Relaxed structures: P21 Te2O5(100) on F-43m GaAs(111)B

3 cells of Te2O5(100) on 8 of GaAs(111)B, with [001] along [10-1]; the film is strained by +1.1% and −1.5% in the plane and +0.1% along its normal. The learned potential PET-MAD placed the film on the substrate, for up to three pairs of terminations. DFT then relaxed up to 6 Å on each side of the interface, with the rest of the substrate held and the rest of the film rigid, and the same atoms of each slab alone.

The interface (56 As, 56 Ga, 120 O and 48 Te atoms), relaxed in r2SCAN+rVV10:
280
Lattice="7.9899 0 0 0 13.8389 0 0 0 57.6" pbc="T T F"
Ga 3.992 2.481 7.275
Ga 2.153 5.671 7.271
Ga 5.836 5.673 7.276
Ga 7.987 9.4 7.275
Ga 1.841 12.592 7.276
Ga 6.148 12.59 7.271
As 7.987 0.291 7.359
As 1.741 3.31 7.356
As 6.244 3.308 7.358
As 0 6.915 7.419
As 3.992 7.21 7.359
As 2.249 10.227 7.358
As 5.736 10.229 7.356
As 3.995 13.834 7.419
Ga 0.002 0.004 9.841
Ga 1.993 3.455 9.838
Ga 5.999 3.454 9.84
Ga 3.997 6.924 9.841
Ga 2.004 10.374 9.84
Ga 5.988 10.374 9.838
Ga 3.998 -0.001 9.915
Ga 0.003 6.918 9.915
As 1.993 1.155 10.705
As 6.001 1.155 10.706
As 0.002 4.604 10.705
As 3.996 4.611 10.695
As 2.006 8.074 10.706
As 5.988 8.075 10.705
As 0.001 11.53 10.695
As 3.997 11.524 10.705
Ga 1.998 1.153 13.142
Ga 5.992 1.153 13.142
Ga 0 4.613 13.142
Ga 3.995 4.613 13.142
Ga 1.998 8.073 13.142
Ga 5.992 8.073 13.142
Ga 0 11.532 13.142
Ga 3.995 11.532 13.142
As 0 2.307 13.957
As 3.995 2.307 13.957
As 1.998 5.766 13.957
As 5.992 5.766 13.957
As 0 9.226 13.957
As 3.995 9.226 13.957
As 1.998 12.686 13.957
As 5.992 12.686 13.957
Ga 0 2.307 16.404
Ga 3.995 2.307 16.404
Ga 1.998 5.766 16.404
Ga 5.992 5.766 16.404
Ga 0 9.226 16.404
Ga 3.995 9.226 16.404
Ga 1.998 12.686 16.404
Ga 5.992 12.686 16.404
As 0 0 17.219
As 3.995 0 17.219
As 1.998 3.46 17.219
As 5.992 3.46 17.219
As 0 6.919 17.219
As 3.995 6.919 17.219
As 1.998 10.379 17.219
As 5.992 10.379 17.219
Ga 0 0 19.665
Ga 3.995 0 19.665
Ga 1.998 3.46 19.665
Ga 5.992 3.46 19.665
Ga 0 6.919 19.665
Ga 3.995 6.919 19.665
Ga 1.998 10.379 19.665
Ga 5.992 10.379 19.665
As 1.998 1.153 20.481
As 5.992 1.153 20.481
As 0 4.613 20.481
As 3.995 4.613 20.481
As 1.998 8.073 20.481
As 5.992 8.073 20.481
As 0 11.532 20.481
As 3.995 11.532 20.481
Ga 1.998 1.153 22.927
Ga 5.992 1.153 22.927
Ga 0 4.613 22.927
Ga 3.995 4.613 22.927
Ga 1.998 8.073 22.927
Ga 5.992 8.073 22.927
Ga 0 11.532 22.927
Ga 3.995 11.532 22.927
As 7.978 2.301 23.526
As 4.031 2.302 23.699
As 5.995 5.751 23.749
As 7.987 9.229 23.733
As 1.974 5.795 23.849
As 3.994 9.218 23.757
As 2.015 12.682 23.753
As 6.025 12.682 23.894
Ga 7.948 2.344 25.894
Ga 4.088 2.092 26.169
Ga 5.842 5.85 26.22
Ga 3.883 9.155 26.228
Ga 0.064 9.389 26.175
Ga 2.248 12.579 26.216
Ga 2.05 5.882 26.419
As 2.056 3.409 26.525
Ga 5.929 12.732 26.504
As 0.213 0.052 26.807
As 6.025 3.46 26.804
As 7.837 7.08 27.042
As 5.924 10.25 27.142
As 2.018 10.37 27.243
As 4.027 6.953 27.319
As 3.987 0.011 27.383
O 0.822 0.671 28.458
Ga 1.364 2.436 28.55
O 7.384 7.531 28.766
O 7.753 3.213 29.106
Ga 6.065 8.856 29.211
O 2.526 7.734 29.841
O 2.363 3.222 29.906
O 2.378 12.588 29.966
Te 0.624 4.561 30.212
Te 1.092 8.867 30.227
Te 0.555 13.301 30.316
O 5.004 8.278 30.675
O 6.945 9.825 30.661
O 6.978 0.621 30.948
O 6.949 5.34 30.883
Te 3.931 2.318 31.032
Te 3.899 6.684 31.009
Te 3.787 11.697 30.974
O 4.839 3.94 31.118
O 4.773 13.273 31.122
O 1.559 0.845 31.335
O 1.871 10.125 31.512
O 1.911 5.446 31.663
O 0.39 7.798 31.702
O 0.219 3.329 31.788
O 0.186 12.324 32.001
Te 6.229 9.341 32.405
Te 6.107 0.126 32.547
O 2.814 2.856 32.489
Te 6.241 4.708 32.537
O 2.974 7.6 32.456
O 5.13 10.82 32.522
O 5.074 1.696 32.614
O 5.121 6.245 32.593
O 2.845 12.191 32.58
Te 1.174 2.014 32.931
Te 1.363 6.641 33.023
Te 1.291 11.204 33.078
O 7.702 5.853 33.424
O 7.717 10.195 33.4
O 7.573 1.235 33.492
O 2.305 0.844 34.047
O 2.454 10.118 34.131
O 2.455 5.594 34.21
O 0.974 3.255 34.41
O 0.974 7.885 34.413
O 0.931 12.365 34.539
O 3.699 3.375 35.14
O 3.699 7.988 35.14
O 3.699 12.601 35.14
Te 2.124 4.296 35.562
Te 2.124 8.909 35.562
Te 2.124 13.522 35.562
O 0.509 0.683 36.061
O 0.509 5.296 36.061
O 0.509 9.909 36.061
Te 5.26 2.457 36.195
Te 5.26 7.07 36.195
Te 5.26 11.683 36.195
O 6.113 4.129 36.254
O 6.113 8.742 36.254
O 6.113 13.355 36.254
O 3.141 0.857 36.743
O 3.141 5.47 36.743
O 3.141 10.083 36.743
O 1.587 3.213 37.088
O 1.587 7.826 37.088
O 1.587 12.439 37.088
Te 7.55 0.172 37.635
O 6.555 1.8 37.633
Te 7.55 4.785 37.635
O 6.555 6.413 37.633
Te 7.55 9.398 37.635
O 6.555 11.026 37.633
O 4.201 2.963 37.725
O 4.201 7.576 37.725
O 4.201 12.189 37.725
Te 2.635 2.007 38.247
Te 2.635 6.62 38.247
Te 2.635 11.233 38.247
O 1.004 1.213 38.682
O 1.004 5.826 38.682
O 1.004 10.439 38.682
O 3.817 0.906 39.316
O 3.817 5.519 39.316
O 3.817 10.132 39.316
O 2.328 3.275 39.648
O 2.328 7.888 39.648
O 2.328 12.501 39.648
O 5.121 3.375 40.33
O 5.121 7.988 40.33
O 5.121 12.601 40.33
Te 3.546 4.296 40.751
Te 3.546 8.909 40.751
Te 3.546 13.522 40.751
O 1.931 0.683 41.251
O 1.931 5.296 41.251
O 1.931 9.909 41.251
Te 6.681 2.457 41.384
O 7.534 4.129 41.443
Te 6.681 7.07 41.384
O 7.534 8.742 41.443
Te 6.681 11.683 41.384
O 7.534 13.355 41.443
O 4.562 0.857 41.933
O 4.562 5.47 41.933
O 4.562 10.083 41.933
O 3.008 3.213 42.278
O 3.008 7.826 42.278
O 3.008 12.439 42.278
Te 0.982 0.172 42.824
O 7.976 1.8 42.822
Te 0.982 4.785 42.824
O 7.976 6.413 42.822
Te 0.982 9.398 42.824
O 7.976 11.026 42.822
O 5.622 2.963 42.914
O 5.622 7.576 42.914
O 5.622 12.189 42.914
Te 4.056 2.007 43.436
Te 4.056 6.62 43.436
Te 4.056 11.233 43.436
O 2.426 1.213 43.871
O 2.426 5.826 43.871
O 2.426 10.439 43.871
O 5.24 0.938 44.532
O 5.24 5.551 44.532
O 5.24 10.164 44.532
O 3.769 3.235 44.896
O 3.769 7.848 44.896
O 3.769 12.461 44.896
O 6.55 3.45 45.459
O 6.55 8.063 45.459
O 6.55 12.676 45.459
Te 4.976 4.307 45.965
Te 4.976 8.92 45.965
Te 4.976 13.533 45.965
O 3.424 0.688 46.474
Te 0.166 2.621 46.489
O 1.009 4.303 46.537
O 3.424 5.301 46.474
Te 0.166 7.234 46.489
O 1.009 8.916 46.537
O 3.424 9.914 46.474
Te 0.166 11.847 46.489
O 1.009 13.529 46.537
O 6.074 0.847 47.149
O 6.074 5.46 47.149
O 6.074 10.072 47.149
O 4.518 3.245 47.595
O 4.518 7.858 47.595
O 4.518 12.471 47.595
O 1.576 2.017 47.891
O 1.576 6.63 47.891
O 1.576 11.243 47.891
Te 2.367 0.323 48.057
O 7.159 2.996 48.083
Te 2.367 4.936 48.057
O 7.159 7.609 48.083
Te 2.367 9.549 48.057
O 7.159 12.222 48.083
Te 5.561 1.968 48.628
Te 5.561 6.58 48.628
Te 5.561 11.194 48.628
O 3.892 1.135 49.088
O 3.892 5.748 49.088
O 3.892 10.361 49.088
O 6.224 1.807 50.276
O 6.224 6.42 50.276
O 6.224 11.033 50.276

The strained slab of P21 Te2O5(100) alone (120 O and 48 Te atoms), relaxed in r2SCAN+rVV10:
168
Lattice="7.9899 0 0 0 13.8389 0 0 0 34.56" pbc="T T F"
O 0.454 0.103 6.459
O 0.429 4.662 6.454
O 0.424 9.257 6.452
O 2.381 3.313 7.742
O 2.383 7.926 7.742
O 2.375 12.531 7.739
Te 0.807 4.293 8.145
Te 0.808 8.904 8.146
Te 0.812 13.528 8.145
O 7.118 0.555 8.669
O 7.12 5.172 8.674
O 7.122 9.787 8.671
Te 3.917 2.52 8.759
Te 3.918 7.132 8.759
Te 3.916 11.745 8.757
O 4.723 4.206 8.911
O 4.723 8.819 8.909
O 4.719 13.432 8.908
O 1.826 0.869 9.266
O 1.82 5.483 9.261
O 1.82 10.095 9.259
O 0.26 3.093 9.582
O 0.259 7.707 9.582
O 0.261 12.324 9.581
O 5.301 1.877 10.241
O 5.3 6.49 10.242
O 5.301 11.105 10.236
Te 6.146 0.205 10.271
O 2.894 2.924 10.343
Te 6.147 4.819 10.273
O 2.894 7.536 10.342
Te 6.147 9.433 10.27
O 2.894 12.149 10.341
Te 1.32 1.974 10.828
Te 1.319 6.586 10.827
Te 1.318 11.201 10.825
O 7.74 1.1 11.278
O 7.74 5.714 11.281
O 7.738 10.33 11.279
O 2.505 0.875 11.893
O 2.505 5.487 11.891
O 2.502 10.1 11.89
O 1.037 3.207 12.258
O 1.037 7.82 12.258
O 1.038 12.433 12.257
O 3.812 3.358 12.923
O 3.812 7.971 12.923
O 3.812 12.584 12.923
Te 2.237 4.278 13.345
Te 2.237 8.891 13.345
Te 2.237 13.504 13.345
O 0.623 0.666 13.844
O 0.623 5.279 13.844
O 0.623 9.892 13.844
Te 5.373 2.44 13.977
O 6.226 4.112 14.037
Te 5.373 7.053 13.977
O 6.226 8.725 14.037
Te 5.373 11.666 13.977
O 6.226 13.337 14.037
O 3.254 0.84 14.526
O 3.254 5.453 14.526
O 3.254 10.066 14.526
O 1.7 3.196 14.871
O 1.7 7.809 14.871
O 1.7 12.422 14.871
Te 7.663 0.154 15.418
O 6.668 1.783 15.416
Te 7.663 4.767 15.418
O 6.668 6.396 15.416
Te 7.663 9.38 15.418
O 6.668 11.009 15.416
O 4.314 2.946 15.507
O 4.314 7.559 15.507
O 4.314 12.172 15.507
Te 2.748 1.99 16.029
Te 2.748 6.603 16.029
Te 2.748 11.216 16.029
O 1.117 1.196 16.465
O 1.117 5.809 16.465
O 1.117 10.422 16.465
O 3.93 0.889 17.099
O 3.93 5.502 17.099
O 3.93 10.115 17.099
O 2.441 3.258 17.43
O 2.441 7.871 17.43
O 2.441 12.484 17.43
O 5.234 3.358 18.112
O 5.234 7.971 18.112
O 5.234 12.584 18.112
Te 3.659 4.278 18.534
Te 3.659 8.891 18.534
Te 3.659 13.504 18.534
O 2.044 0.666 19.033
O 2.044 5.279 19.033
O 2.044 9.892 19.033
Te 6.794 2.44 19.167
O 7.647 4.112 19.226
Te 6.794 7.053 19.167
O 7.647 8.725 19.226
Te 6.794 11.666 19.167
O 7.647 13.337 19.226
O 4.675 0.84 19.715
O 4.675 5.453 19.715
O 4.675 10.066 19.715
O 3.121 3.196 20.06
O 3.121 7.809 20.06
O 3.121 12.422 20.06
Te 1.095 0.154 20.607
O 0.1 1.783 20.605
Te 1.095 4.767 20.607
O 0.1 6.396 20.605
Te 1.095 9.38 20.607
O 0.1 11.009 20.605
O 5.735 2.946 20.697
O 5.735 7.559 20.697
O 5.735 12.172 20.697
Te 4.169 1.99 21.219
Te 4.169 6.603 21.219
Te 4.169 11.216 21.219
O 2.539 1.196 21.654
O 2.539 5.809 21.654
O 2.539 10.422 21.654
O 5.353 0.921 22.315
O 5.353 5.534 22.315
O 5.353 10.147 22.315
O 3.882 3.217 22.678
O 3.882 7.83 22.678
O 3.882 12.443 22.678
O 6.663 3.433 23.242
O 6.663 8.046 23.242
O 6.663 12.659 23.242
Te 5.089 4.289 23.748
Te 5.089 8.902 23.748
Te 5.089 13.515 23.748
O 3.537 0.671 24.257
Te 0.279 2.604 24.272
O 1.121 4.286 24.32
O 3.537 5.284 24.257
Te 0.279 7.217 24.272
O 1.121 8.899 24.32
O 3.537 9.897 24.257
Te 0.279 11.83 24.272
O 1.121 13.512 24.32
O 6.187 0.829 24.931
O 6.187 5.442 24.931
O 6.187 10.055 24.931
O 4.631 3.228 25.377
O 4.631 7.841 25.377
O 4.631 12.454 25.377
O 1.689 2 25.674
O 1.689 6.613 25.674
O 1.689 11.226 25.674
Te 2.48 0.306 25.84
Te 2.48 4.919 25.84
Te 2.48 9.532 25.84
O 7.272 2.978 25.866
O 7.272 7.591 25.866
O 7.272 12.204 25.866
Te 5.674 1.95 26.41
Te 5.674 6.563 26.41
Te 5.674 11.176 26.41
O 4.005 1.118 26.87
O 4.005 5.731 26.87
O 4.005 10.344 26.87
O 6.337 1.79 28.059
O 6.337 6.403 28.059
O 6.337 11.016 28.059

The interface (56 As, 56 Ga, 120 O and 48 Te atoms), relaxed in r2SCAN+rVV10:
280
Lattice="7.9899 0 0 0 13.8389 0 0 0 56" pbc="T T F"
As 7.987 0.291 6.648
Ga 3.992 2.481 6.564
As 1.741 3.31 6.645
As 6.244 3.308 6.646
Ga 2.153 5.671 6.56
Ga 5.836 5.673 6.564
As 3.992 7.21 6.648
Ga 7.987 9.4 6.564
As 2.249 10.227 6.646
As 5.736 10.229 6.645
Ga 1.841 12.592 6.564
Ga 6.148 12.59 6.56
As 0 6.915 6.708
As 3.995 13.834 6.708
Ga 0.002 0.004 9.129
Ga 1.993 3.455 9.126
Ga 5.999 3.454 9.129
Ga 3.997 6.924 9.129
Ga 2.004 10.374 9.129
Ga 5.988 10.374 9.126
Ga 3.998 -0.001 9.204
Ga 0.003 6.918 9.204
As 1.993 1.155 9.993
As 6.001 1.155 9.994
As 0.002 4.604 9.993
As 3.996 4.611 9.983
As 2.006 8.074 9.994
As 5.988 8.075 9.993
As 0.001 11.53 9.983
As 3.997 11.524 9.993
Ga 1.998 1.153 12.43
Ga 5.992 1.153 12.43
Ga 0 4.613 12.43
Ga 3.995 4.613 12.43
Ga 1.998 8.073 12.43
Ga 5.992 8.073 12.43
Ga 0 11.532 12.43
Ga 3.995 11.532 12.43
As 0 2.307 13.246
As 3.995 2.307 13.246
As 1.998 5.766 13.246
As 5.992 5.766 13.246
As 0 9.226 13.246
As 3.995 9.226 13.246
As 1.998 12.686 13.246
As 5.992 12.686 13.246
Ga 0 2.307 15.692
Ga 3.995 2.307 15.692
Ga 1.998 5.766 15.692
Ga 5.992 5.766 15.692
Ga 0 9.226 15.692
Ga 3.995 9.226 15.692
Ga 1.998 12.686 15.692
Ga 5.992 12.686 15.692
As 0 0 16.508
As 3.995 0 16.508
As 1.998 3.46 16.508
As 5.992 3.46 16.508
As 0 6.919 16.508
As 3.995 6.919 16.508
As 1.998 10.379 16.508
As 5.992 10.379 16.508
Ga 0 0 18.954
Ga 3.995 0 18.954
Ga 1.998 3.46 18.954
Ga 5.992 3.46 18.954
Ga 0 6.919 18.954
Ga 3.995 6.919 18.954
Ga 1.998 10.379 18.954
Ga 5.992 10.379 18.954
As 1.998 1.153 19.769
As 5.992 1.153 19.769
As 0 4.613 19.769
As 3.995 4.613 19.769
As 1.998 8.073 19.769
As 5.992 8.073 19.769
As 0 11.532 19.769
As 3.995 11.532 19.769
Ga 1.998 1.153 22.216
Ga 5.992 1.153 22.216
Ga 0 4.613 22.216
Ga 3.995 4.613 22.216
Ga 1.998 8.073 22.216
Ga 5.992 8.073 22.216
Ga 0 11.532 22.216
Ga 3.995 11.532 22.216
As 2.035 5.792 22.902
As 4.013 2.307 22.978
As 7.985 2.312 23.011
As 5.961 5.767 22.961
As 2 12.686 23.102
As 5.978 12.684 23.103
As 0.003 9.027 23.205
As 3.986 9.269 23.157
Ga 2.176 6.274 25.282
As 7.982 7.562 25.333
Ga 4.207 2.506 25.397
Ga 7.898 2.681 25.43
Ga 5.875 6.027 25.377
Ga 2.142 13.024 25.574
Ga 5.782 13.017 25.576
As 2.125 3.832 25.723
Ga 4.016 9.34 25.709
As 7.951 0.282 26.135
As 6.005 3.792 26.436
As 3.966 0.408 26.613
As 4.039 7.098 26.601
Ga 7.933 9.609 26.571
As 2.084 10.777 26.655
As 5.828 10.777 26.66
O 7.836 0.299 27.992
Ga 1.84 3.836 27.994
O 0.179 4.58 28.346
O 7.696 9.214 28.401
O 2.094 11.15 28.448
O 1.553 2.292 28.942
O 1.619 6.842 29.027
Ga 6.028 10.062 29.135
Te 7.716 12.532 29.062
Te 7.753 7.335 29.236
Te 7.328 3.093 29.287
O 5.984 13.092 29.742
O 4.38 10.914 29.814
Te 2.76 1 29.913
Te 2.831 9.771 29.926
O 3.959 2.419 30.042
O 5.862 8.395 29.955
O 5.824 4.052 30.077
Te 2.718 5.533 30.18
O 3.993 6.865 30.168
O 0.659 13.336 30.502
O 0.587 8.489 30.649
O 7.093 10.902 30.625
O 0.443 3.922 30.761
O 7.004 1.71 30.945
O 7.058 6.364 30.926
O 1.736 10.736 31.2
O 3.973 13.83 31.404
O 1.777 1.547 31.504
Te 5.243 12.486 31.46
Te 5.017 3.256 31.637
O 1.627 6.136 31.601
Te 5.112 7.791 31.641
O 3.762 4.661 31.716
O 3.78 9.132 31.663
Te 0.148 0.677 32.039
Te 0.136 9.81 31.955
Te 0.003 5.191 32.118
O 6.472 9.088 32.489
O 6.584 13.485 32.473
O 6.36 4.429 32.664
O 1.284 13.408 33.149
O 1.24 4.189 33.211
O 1.267 8.817 33.172
O 7.872 11.143 33.323
O 7.801 1.859 33.496
O 7.773 6.497 33.51
O 2.568 2.01 34.158
O 2.568 6.623 34.158
O 2.568 11.236 34.158
Te 0.993 2.93 34.58
Te 0.993 7.544 34.58
Te 0.993 12.156 34.58
O 7.368 3.931 35.079
O 7.368 8.544 35.079
O 7.368 13.157 35.079
Te 4.129 1.092 35.213
Te 4.129 5.705 35.213
Te 4.129 10.318 35.213
O 4.982 2.764 35.272
O 4.982 7.377 35.272
O 4.982 11.99 35.272
O 2.01 4.105 35.761
O 2.01 8.718 35.761
O 2.01 13.331 35.761
O 0.456 1.848 36.106
O 0.456 6.461 36.106
O 0.456 11.074 36.106
O 5.424 0.435 36.651
O 3.07 1.598 36.743
Te 6.419 3.419 36.653
O 5.424 5.048 36.651
O 3.07 6.211 36.743
Te 6.419 8.032 36.653
O 5.424 9.661 36.651
O 3.07 10.824 36.743
Te 6.419 12.645 36.653
Te 1.503 0.642 37.265
Te 1.503 5.255 37.265
Te 1.503 9.868 37.265
O 7.863 4.461 37.7
O 7.863 9.074 37.7
O 7.863 13.687 37.7
O 2.686 4.154 38.334
O 2.686 8.767 38.334
O 2.686 13.38 38.334
O 1.197 1.91 38.666
O 1.197 6.523 38.666
O 1.197 11.136 38.666
O 3.989 2.01 39.348
O 3.989 6.623 39.348
O 3.989 11.236 39.348
Te 2.415 2.93 39.769
Te 2.415 7.544 39.769
Te 2.415 12.156 39.769
O 0.8 3.931 40.268
O 0.8 8.544 40.268
O 0.8 13.157 40.268
Te 5.55 1.092 40.402
Te 5.55 5.705 40.402
Te 5.55 10.318 40.402
O 6.403 2.764 40.461
O 6.403 7.377 40.461
O 6.403 11.99 40.461
O 3.431 4.105 40.951
O 3.431 8.718 40.951
O 3.431 13.331 40.951
O 1.877 1.848 41.296
O 1.877 6.461 41.296
O 1.877 11.074 41.296
O 6.845 0.435 41.841
Te 7.841 3.419 41.843
O 6.845 5.048 41.841
Te 7.841 8.032 41.843
O 6.845 9.661 41.841
Te 7.841 12.645 41.843
O 4.491 1.598 41.932
O 4.491 6.211 41.932
O 4.491 10.824 41.932
Te 2.925 0.642 42.454
Te 2.925 5.255 42.454
Te 2.925 9.868 42.454
O 1.295 4.461 42.889
O 1.295 9.074 42.889
O 1.295 13.687 42.889
O 4.106 4.214 43.592
O 4.106 8.827 43.592
O 4.106 13.44 43.592
O 2.621 1.895 43.879
O 2.621 6.508 43.879
O 2.621 11.121 43.879
O 5.376 2.078 44.543
O 5.376 6.691 44.543
O 5.376 11.304 44.543
Te 3.794 2.948 44.997
Te 3.794 7.561 44.997
Te 3.794 12.174 44.997
O 2.212 3.908 45.491
O 2.212 8.521 45.491
O 2.212 13.134 45.491
Te 6.924 1.109 45.564
O 7.853 2.748 45.559
Te 6.924 5.722 45.564
O 7.853 7.361 45.559
Te 6.924 10.335 45.564
O 7.853 11.974 45.559
O 4.849 4.055 46.275
O 4.849 8.668 46.275
O 4.849 13.281 46.275
O 3.255 1.82 46.55
O 3.255 6.433 46.55
O 3.255 11.046 46.55
O 0.314 0.461 46.972
O 0.314 5.074 46.972
O 0.314 9.687 46.972
Te 1.194 3.415 47.072
Te 1.194 8.028 47.072
Te 1.194 12.641 47.072
O 5.959 1.54 47.166
O 5.959 6.153 47.166
O 5.959 10.766 47.166
Te 4.27 0.658 47.697
Te 4.27 5.271 47.697
Te 4.27 9.884 47.697
O 2.705 4.255 48.116
O 2.705 8.868 48.116
O 2.705 13.481 48.116
O 4.617 1.098 49.39
O 4.617 5.711 49.39
O 4.617 10.324 49.39

The strained slab of P21 Te2O5(100) alone (120 O and 48 Te atoms), relaxed in r2SCAN+rVV10:
168
Lattice="7.9899 0 0 0 13.8389 0 0 0 35.84" pbc="T T F"
O 7.35 3.388 7.075
O 7.458 8.209 7.108
O 7.387 12.694 7.084
O 1.251 1.957 8.367
O 1.223 6.541 8.355
O 1.244 11.178 8.364
Te 7.681 2.957 8.762
Te 7.696 7.602 8.757
Te 7.684 12.194 8.758
O 5.989 3.816 9.279
O 5.979 8.414 9.261
O 5.986 13.038 9.277
Te 2.773 1.137 9.389
Te 2.767 5.747 9.382
Te 2.77 10.364 9.387
O 3.608 2.811 9.517
O 3.598 7.423 9.507
O 3.607 12.037 9.516
O 0.691 4.129 9.903
O 0.709 8.738 9.922
O 0.696 13.357 9.908
O 7.115 1.746 10.187
O 7.123 6.376 10.185
O 7.12 10.972 10.183
O 4.145 0.482 10.867
Te 5.019 3.442 10.879
O 4.142 5.1 10.855
Te 5.021 8.046 10.872
O 4.146 9.704 10.86
Te 5.02 12.664 10.88
O 1.755 1.578 10.972
O 1.758 6.187 10.968
O 1.759 10.806 10.974
Te 0.167 5.257 11.448
Te 0.17 0.638 11.454
Te 0.172 9.868 11.454
O 6.584 4.383 11.886
O 6.591 8.983 11.877
O 6.59 13.599 11.887
O 1.325 4.159 12.54
O 1.332 8.777 12.548
O 1.331 13.385 12.544
O 7.846 1.877 12.876
O 7.848 6.493 12.874
O 7.844 11.105 12.877
O 2.612 2.024 13.564
O 2.612 6.637 13.564
O 2.612 11.25 13.564
Te 1.037 2.945 13.986
Te 1.037 7.558 13.986
Te 1.037 12.171 13.986
O 7.412 3.945 14.485
O 7.412 8.558 14.485
O 7.412 13.171 14.485
Te 4.173 1.106 14.619
Te 4.173 5.719 14.619
Te 4.173 10.332 14.619
O 5.026 2.778 14.678
O 5.026 7.391 14.678
O 5.026 12.004 14.678
O 2.054 4.119 15.167
O 2.054 8.732 15.167
O 2.054 13.345 15.167
O 0.5 1.862 15.512
O 0.5 6.476 15.512
O 0.5 11.088 15.512
O 5.468 0.45 16.057
O 3.114 1.613 16.148
Te 6.463 3.434 16.059
O 5.468 5.063 16.057
O 3.114 6.225 16.148
Te 6.463 8.047 16.059
O 5.468 9.676 16.057
O 3.114 10.838 16.148
Te 6.463 12.66 16.059
Te 1.547 0.657 16.671
Te 1.547 5.269 16.671
Te 1.547 9.883 16.671
O 7.907 4.475 17.106
O 7.907 9.088 17.106
O 7.907 13.701 17.106
O 2.73 4.168 17.74
O 2.73 8.781 17.74
O 2.73 13.394 17.74
O 1.241 1.925 18.072
O 1.241 6.538 18.072
O 1.241 11.151 18.072
O 4.033 2.024 18.754
O 4.033 6.637 18.754
O 4.033 11.25 18.754
Te 2.459 2.945 19.175
Te 2.459 7.558 19.175
Te 2.459 12.171 19.175
O 0.844 3.945 19.674
O 0.844 8.558 19.674
O 0.844 13.171 19.674
Te 5.594 1.106 19.808
Te 5.594 5.719 19.808
Te 5.594 10.332 19.808
O 6.447 2.778 19.867
O 6.447 7.391 19.867
O 6.447 12.004 19.867
O 3.475 4.119 20.357
O 3.475 8.732 20.357
O 3.475 13.345 20.357
O 1.921 1.862 20.701
O 1.921 6.476 20.701
O 1.921 11.088 20.701
O 6.889 0.45 21.246
Te 7.885 3.434 21.248
O 6.889 5.063 21.246
Te 7.885 8.047 21.248
O 6.889 9.676 21.246
Te 7.885 12.66 21.248
O 4.535 1.613 21.338
O 4.535 6.225 21.338
O 4.535 10.838 21.338
Te 2.969 0.657 21.86
Te 2.969 5.269 21.86
Te 2.969 9.883 21.86
O 1.339 4.475 22.295
O 1.339 9.088 22.295
O 1.339 13.701 22.295
O 4.15 4.229 22.998
O 4.15 8.842 22.998
O 4.15 13.455 22.998
O 2.665 1.91 23.285
O 2.665 6.523 23.285
O 2.665 11.136 23.285
O 5.42 2.092 23.949
O 5.42 6.705 23.949
O 5.42 11.318 23.949
Te 3.838 2.962 24.403
Te 3.838 7.575 24.403
Te 3.838 12.188 24.403
O 2.256 3.923 24.897
O 2.256 8.536 24.897
O 2.256 13.149 24.897
Te 6.968 1.123 24.97
O 7.897 2.762 24.965
Te 6.968 5.736 24.97
O 7.897 7.375 24.965
Te 6.968 10.349 24.97
O 7.897 11.988 24.965
O 4.893 4.069 25.68
O 4.893 8.682 25.68
O 4.893 13.295 25.68
O 3.299 1.835 25.956
O 3.299 6.448 25.956
O 3.299 11.06 25.956
O 0.358 0.476 26.378
O 0.358 5.089 26.378
O 0.358 9.702 26.378
Te 1.238 3.429 26.478
Te 1.238 8.042 26.478
Te 1.238 12.655 26.478
O 6.003 1.554 26.572
O 6.003 6.167 26.572
O 6.003 10.78 26.572
Te 4.314 0.672 27.103
Te 4.314 5.285 27.103
Te 4.314 9.898 27.103
O 2.749 4.269 27.522
O 2.749 8.882 27.522
O 2.749 13.495 27.522
O 4.661 1.113 28.796
O 4.661 5.726 28.796
O 4.661 10.339 28.796
